Relaxed point defects in MgZnSe2 (Pmn21)

Each is one defect in a periodic cell, named by the atoms that it adds and removes. Nearby atoms may have rearranged, and its site needn't be the most stable one. Unless it was free, the lattice is the bulk crystal's, which may come from another functional.

C in place of one Se atom (CMg24Se47Zn24, charge -2), relaxed in r2SCAN+rVV10:
96
Lattice="0 8.203 -11.565 0 -8.203 -11.565 -12.239 8.203 0" pbc="T T T"
Se -4.014 3.142 -21.564
Zn -6.059 3.129 -20.23
Mg -10.23 7.171 -20.232
Se -2.028 1.12 -18.893
Se -10.212 9.329 -18.895
Se -6.118 1.083 -18.848
Se -10.199 5.071 -18.721
Se -6.107 5.066 -18.703
Mg -4.036 1.083 -17.374
Mg 0 1.064 -17.385
Zn -4.016 5.074 -17.352
Mg -8.204 9.287 -17.377
Zn 0.001 -3.127 -17.31
Zn -8.157 5.082 -17.319
Se -4.073 -1.071 -15.959
Se 0.001 -1.08 -15.956
Se -8.166 7.133 -15.963
Se -4.064 7.12 -15.962
Se -12.238 3.136 -15.812
Se -8.171 3.139 -15.816
Se -4.077 3.138 -15.822
Se 0 3.138 -15.83
Mg -6.125 -1.075 -14.453
Mg -6.115 7.129 -14.455
Mg -2.032 -1.118 -14.416
Zn -10.204 3.133 -14.368
Zn -6.122 3.126 -14.431
Zn -2.03 3.12 -14.429
Mg -10.205 7.085 -14.416
Mg -2.026 7.164 -14.42
Zn -10.207 11.327 -14.431
Se -6.134 1.081 -13.065
Se -2.04 1.076 -13.069
Se -10.198 9.281 -13.07
Se -6.106 9.284 -13.064
Se -10.251 1.087 -13.03
Se -1.996 -3.148 -12.881
Se -10.244 5.056 -12.88
Se -6.128 5.065 -12.926
Se -2.036 5.065 -12.927
Se -10.201 13.27 -12.928
Mg -4.084 1.067 -11.552
Mg -8.155 9.267 -11.55
Zn -4.043 -3.17 -11.532
Mg 0.001 1.025 -11.533
Mg -8.196 1.121 -11.545
Zn -8.197 5.029 -11.531
Zn -4.084 5.088 -11.535
Zn 0.001 5.125 -11.513
Mg -4.045 9.323 -11.543
Zn -8.155 13.291 -11.534
Mg -0.002 -6.795 -11.33
Zn -0.002 -3.537 -11.203
Se -8.163 -1.07 -10.18
Se -4.074 -1.088 -10.18
Se 0 -1.14 -10.211
Se -8.163 7.111 -10.18
Se -4.074 7.131 -10.179
Se -0.001 7.186 -10.215
C -0.005 -5.122 -10.082
Se -8.23 3.139 -9.997
Se -4.093 3.141 -10.034
Se 0.001 3.139 -10.048
Se -8.145 11.344 -10.034
Zn -1.574 -5.1 -8.935
Zn -10.678 3.113 -8.931
Mg -6.116 -1.075 -8.672
Mg -2.002 -1.126 -8.67
Zn -6.181 3.131 -8.669
Mg -10.235 7.079 -8.672
Mg -6.122 7.129 -8.672
Mg -2.009 7.166 -8.664
Zn -2.04 3.119 -8.647
Zn -10.197 11.324 -8.646
Se -6.121 1.084 -7.287
Se -2.036 1.067 -7.299
Se -10.2 9.27 -7.298
Se -2.018 -3.204 -7.189
Se -10.219 5.002 -7.19
Se -2.038 5.067 -7.153
Se -6.127 5.067 -7.139
Zn 0.001 -3.114 -5.8
Mg -4.075 1.073 -5.778
Mg 0.001 1.073 -5.77
Zn -8.217 5.075 -5.792
Zn -4.081 5.083 -5.752
Mg -8.164 9.274 -5.774
Se 0 -1.083 -4.392
Se -8.175 7.116 -4.397
Se -8.161 3.139 -4.261
Se -4.07 3.138 -4.251
Zn -6.118 3.124 -2.866
Mg -10.213 7.164 -2.856
Zn -2.036 3.134 -2.807
Se -1.992 1.089 -1.465
Se -6.113 5.064 -1.361

C in place of one Se atom (CMg24Se47Zn24, charge -1, atomic moments summing to 0.5 μB), relaxed in r2SCAN+rVV10:
96
Lattice="0 8.203 -11.565 0 -8.203 -11.565 -12.239 8.203 0" pbc="T T T"
Se -12.236 7.253 -21.774
Se -4.009 3.152 -21.57
Zn -6.059 3.135 -20.214
Mg -10.217 7.15 -20.233
Se -2.024 1.13 -18.904
Se -10.216 9.32 -18.902
Se -6.115 1.085 -18.849
Se -10.197 5.069 -18.716
Se -6.098 5.074 -18.693
Mg -4.039 1.095 -17.374
Mg -0.002 1.073 -17.377
Mg -8.198 9.293 -17.373
Zn 0 -3.123 -17.314
Zn -8.155 5.085 -17.315
Zn -4.017 5.076 -17.338
Se -4.067 -1.062 -15.966
Se -12.237 7.13 -15.963
Se -8.171 7.138 -15.965
Se -4.034 7.129 -15.952
Se -0.002 -5.063 -15.811
Se -8.171 3.136 -15.818
Se -4.069 3.143 -15.818
Se -0.001 3.143 -15.828
Mg -6.132 -1.078 -14.475
Mg -6.109 7.127 -14.468
Mg -2.028 -1.089 -14.424
Zn -10.202 3.148 -14.387
Zn -6.122 3.13 -14.434
Zn -2.026 3.139 -14.421
Mg -10.209 7.112 -14.421
Mg -2.008 7.203 -14.385
Zn -10.212 11.339 -14.425
Se -6.135 1.078 -13.085
Se -2.036 1.089 -13.063
Se -10.196 9.293 -13.063
Se -6.099 9.283 -13.079
Se -10.273 1.141 -12.978
Se -6.105 -3.134 -12.934
Se -1.995 -3.135 -12.892
Se -10.246 5.067 -12.889
Se -6.132 5.068 -12.931
Se -2.04 5.089 -12.922
Se -10.197 13.289 -12.923
Mg -4.09 1.077 -11.559
Mg -8.144 9.275 -11.555
Zn -4.047 -3.151 -11.536
Mg -8.17 1.111 -11.549
Zn -8.191 5.043 -11.537
Zn -4.091 5.093 -11.535
Mg -12.236 9.238 -11.531
Mg -4.061 9.323 -11.543
Zn -8.145 13.29 -11.536
Zn -12.238 13.364 -11.524
Zn -0.006 -3.471 -11.313
Mg -12.224 1.472 -11.281
Se -0.002 -1.171 -10.215
Se -8.16 -1.07 -10.183
Se -4.076 -1.08 -10.185
Se -8.164 7.114 -10.186
Se -4.076 7.139 -10.182
Se 0 3.169 -10.052
C -0.007 -4.93 -9.963
Se -8.228 3.14 -10.007
Se -4.104 3.149 -10.033
Se -8.132 11.349 -10.031
Zn -1.675 -5.091 -8.886
Zn -10.568 3.073 -8.901
Mg -6.115 -1.072 -8.67
Mg -2.015 -1.106 -8.675
Zn -6.177 3.132 -8.651
Mg -10.226 7.087 -8.677
Mg -6.122 7.133 -8.673
Mg -2.018 7.161 -8.667
Zn -10.193 11.33 -8.652
Zn -2.045 3.132 -8.649
Se -6.122 1.084 -7.282
Se -2.034 1.075 -7.307
Se -10.202 9.271 -7.31
Se -2.003 -3.197 -7.198
Se -10.244 4.988 -7.213
Se -2.041 5.076 -7.152
Se -6.135 5.072 -7.136
Zn 0.001 -3.108 -5.778
Mg -4.071 1.078 -5.779
Zn -8.224 5.066 -5.797
Zn -4.083 5.089 -5.751
Mg -12.237 9.282 -5.778
Mg -8.166 9.273 -5.781
Se -12.238 7.133 -4.384
Se -8.203 7.114 -4.4
Se -8.172 3.143 -4.259
Se -4.069 3.142 -4.25
Zn -6.122 3.129 -2.869
Zn -2.039 3.145 -2.821
Mg -10.224 7.195 -2.828
Se -1.955 1.147 -1.402
